Relaxed surfaces of RhPd (R-3m)

Miller indices refer to the conventional cell with roughly a = 2.8 Å, c = 26.9 Å. A slab's termination, or an adsorbate's site, needn't be the most stable one. Unless it was free, the lattice is the bulk crystal's, which may come from another functional.

A (0001) slab (2 Pd and 2 Rh atoms), relaxed in RPBE:
4
Lattice="2.7713 0 0 -1.3857 2.4 0 0 0 21.0221" pbc="T T F"
Pd 0 0 7.179
Rh 0 1.6 9.463
Rh 1.386 0.8 11.559
Pd 0 0 13.843

A (0001) slab with H added as an adsorbate (1 H, 14 Pd and 14 Rh atoms), relaxed in RPBE with the first 14 atoms held:
29
Lattice="-1.3857 7.2001 0 -6.9283 2.4 0 0 0 21.0221" pbc="T T F"
Pd 0 0 5.929
Pd -4.157 2.4 5.929
Pd -1.386 2.4 5.929
Pd -5.543 4.8 5.929
Pd -2.771 4.8 5.929
Pd -6.928 7.2 5.929
Pd -4.157 7.2 5.929
Rh -2.771 1.6 8.213
Rh -6.928 4 8.213
Rh -4.157 4 8.213
Rh -1.386 4 8.213
Rh -5.543 6.4 8.213
Rh -2.771 6.4 8.213
Rh -6.928 8.8 8.213
Rh -1.384 0.799 10.314
Rh -5.534 3.197 10.312
Rh -2.771 3.202 10.314
Rh -6.935 5.594 10.312
Rh -4.159 5.609 10.312
Rh -1.386 5.6 10.307
Rh -5.544 8 10.314
Pd -4.175 2.415 12.635
Pd -1.364 2.408 12.635
Pd -5.543 4.8 12.587
Pd -2.77 4.81 12.591
Pd -6.937 7.197 12.591
Pd -4.161 7.177 12.635
Pd -8.306 9.594 12.591
H -2.771 1.6 13.445

A (0001) slab with H added as an adsorbate (1 H, 14 Pd and 14 Rh atoms), relaxed in RPBE with the first 14 atoms held:
29
Lattice="-1.3857 7.2001 0 -6.9283 2.4 0 0 0 21.0221" pbc="T T F"
Pd 0 0 5.929
Pd -4.157 2.4 5.929
Pd -1.386 2.4 5.929
Pd -5.543 4.8 5.929
Pd -2.771 4.8 5.929
Pd -6.928 7.2 5.929
Pd -4.157 7.2 5.929
Rh -2.771 1.6 8.213
Rh -6.928 4 8.213
Rh -4.157 4 8.213
Rh -1.386 4 8.213
Rh -5.543 6.4 8.213
Rh -2.771 6.4 8.213
Rh -6.928 8.8 8.213
Rh -1.386 0.8 10.318
Rh -5.544 3.197 10.309
Rh -2.768 3.2 10.309
Rh -6.93 5.599 10.309
Rh -4.159 5.603 10.309
Rh -1.386 5.602 10.309
Rh -5.541 8 10.309
Pd -4.166 2.405 12.584
Pd -1.382 2.418 12.64
Pd -5.533 4.805 12.584
Pd -2.771 4.79 12.584
Pd -6.928 7.2 12.587
Pd -4.174 7.194 12.64
Pd -8.3 9.588 12.64
H -1.386 0.8 13.463

A (0001) slab with H added as an adsorbate (1 H, 14 Pd and 14 Rh atoms), relaxed in RPBE with the first 14 atoms held:
29
Lattice="-1.3857 7.2001 0 -6.9283 2.4 0 0 0 21.0221" pbc="T T F"
Pd 0 0 5.929
Pd -4.157 2.4 5.929
Pd -1.386 2.4 5.929
Pd -5.543 4.8 5.929
Pd -2.771 4.8 5.929
Pd -6.928 7.2 5.929
Pd -4.157 7.2 5.929
Rh -2.771 1.6 8.213
Rh -6.928 4 8.213
Rh -4.157 4 8.213
Rh -1.386 4 8.213
Rh -5.543 6.4 8.213
Rh -2.771 6.4 8.213
Rh -6.928 8.8 8.213
Rh -1.376 0.795 10.317
Rh -5.552 3.194 10.317
Rh -2.771 3.2 10.314
Rh -6.928 5.604 10.312
Rh -4.161 5.599 10.312
Rh -1.386 5.611 10.317
Rh -5.539 7.998 10.312
Pd 0 0 12.648
Pd -4.158 2.406 12.593
Pd -1.391 2.396 12.593
Pd -5.542 4.801 12.595
Pd -2.765 4.798 12.593
Pd -6.928 7.199 12.595
Pd -4.158 7.2 12.595
H 0 0 14.208

A (0001) slab with O added as an adsorbate (1 O, 14 Pd and 14 Rh atoms), relaxed in RPBE with the first 14 atoms held:
29
Lattice="-1.3857 7.2001 0 -6.9283 2.4 0 0 0 21.0221" pbc="T T F"
Pd 0 0 5.929
Pd -4.157 2.4 5.929
Pd -1.386 2.4 5.929
Pd -5.543 4.8 5.929
Pd -2.771 4.8 5.929
Pd -6.928 7.2 5.929
Pd -4.157 7.2 5.929
Rh -2.771 1.6 8.213
Rh -6.928 4 8.213
Rh -4.157 4 8.213
Rh -1.386 4 8.213
Rh -5.543 6.4 8.213
Rh -2.771 6.4 8.213
Rh -6.928 8.8 8.213
Rh -1.388 0.806 10.305
Rh -5.575 3.18 10.336
Rh -2.772 3.238 10.336
Rh -6.928 5.6 10.309
Rh -4.161 5.596 10.305
Rh -1.38 5.599 10.305
Rh -5.509 7.982 10.336
Pd -4.157 2.4 12.567
Pd -1.384 2.409 12.578
Pd -5.551 4.797 12.578
Pd -6.922 7.194 12.578
Pd -6.896 2.417 12.651
Pd -2.772 4.764 12.651
Pd -4.188 7.219 12.651
O -2.771 6.4 13.856

A (0001) slab with O added as an adsorbate (1 O, 14 Pd and 14 Rh atoms), relaxed in RPBE with the first 14 atoms held:
29
Lattice="-1.3857 7.2001 0 -6.9283 2.4 0 0 0 21.0221" pbc="T T F"
Pd 0 0 5.929
Pd -4.157 2.4 5.929
Pd -1.386 2.4 5.929
Pd -5.543 4.8 5.929
Pd -2.771 4.8 5.929
Pd -6.928 7.2 5.929
Pd -4.157 7.2 5.929
Rh -2.771 1.6 8.213
Rh -6.928 4 8.213
Rh -4.157 4 8.213
Rh -1.386 4 8.213
Rh -5.543 6.4 8.213
Rh -2.771 6.4 8.213
Rh -6.928 8.8 8.213
Rh -1.386 0.8 10.298
Rh -5.551 3.193 10.316
Rh -2.761 3.197 10.316
Rh -6.945 5.602 10.321
Rh -4.159 5.611 10.316
Rh -1.376 5.614 10.321
Rh -5.536 7.985 10.321
Pd -4.167 2.405 12.567
Pd -5.533 4.806 12.567
Pd -2.771 4.789 12.567
Pd -6.928 7.2 12.583
Pd -1.384 2.421 12.667
Pd -4.176 7.191 12.667
Pd -8.297 9.588 12.667
O -1.386 0.8 13.903

A (0001) slab (4 Pd and 4 Rh atoms), relaxed in r2SCAN:
8
Lattice="2.7291 0 0 -1.3646 2.3635 0 0 0 29.7922" pbc="T T F"
Pd 0 0 7.179
Rh 0 1.576 9.419
Rh 1.365 0.788 11.508
Pd 0 0 13.747
Pd 0 1.576 16.045
Rh 1.365 0.788 18.284
Rh 0 0 20.373
Pd 0 1.576 22.613
